Relaxed crystal structures

MgCr2Ge2 (I4/mmm), relaxed in PBE:
{"group": "I4/mmm", "cell": {"a": 3.87, "c": 11.093}, "sites": [["Mg", "2a", 0, 0, 0], ["Cr", "4d", 0, 0.5, 0.25], ["Ge", "4e", 0, 0, 0.3896]]}

UCr2Si2 (I4/mmm), relaxed in PBE:
{"group": "I4/mmm", "cell": {"a": 3.93, "c": 10.362}, "sites": [["U", "2a", 0, 0, 0], ["Cr", "4d", 0, 0.5, 0.25], ["Si", "4e", 0, 0, 0.3857]]}
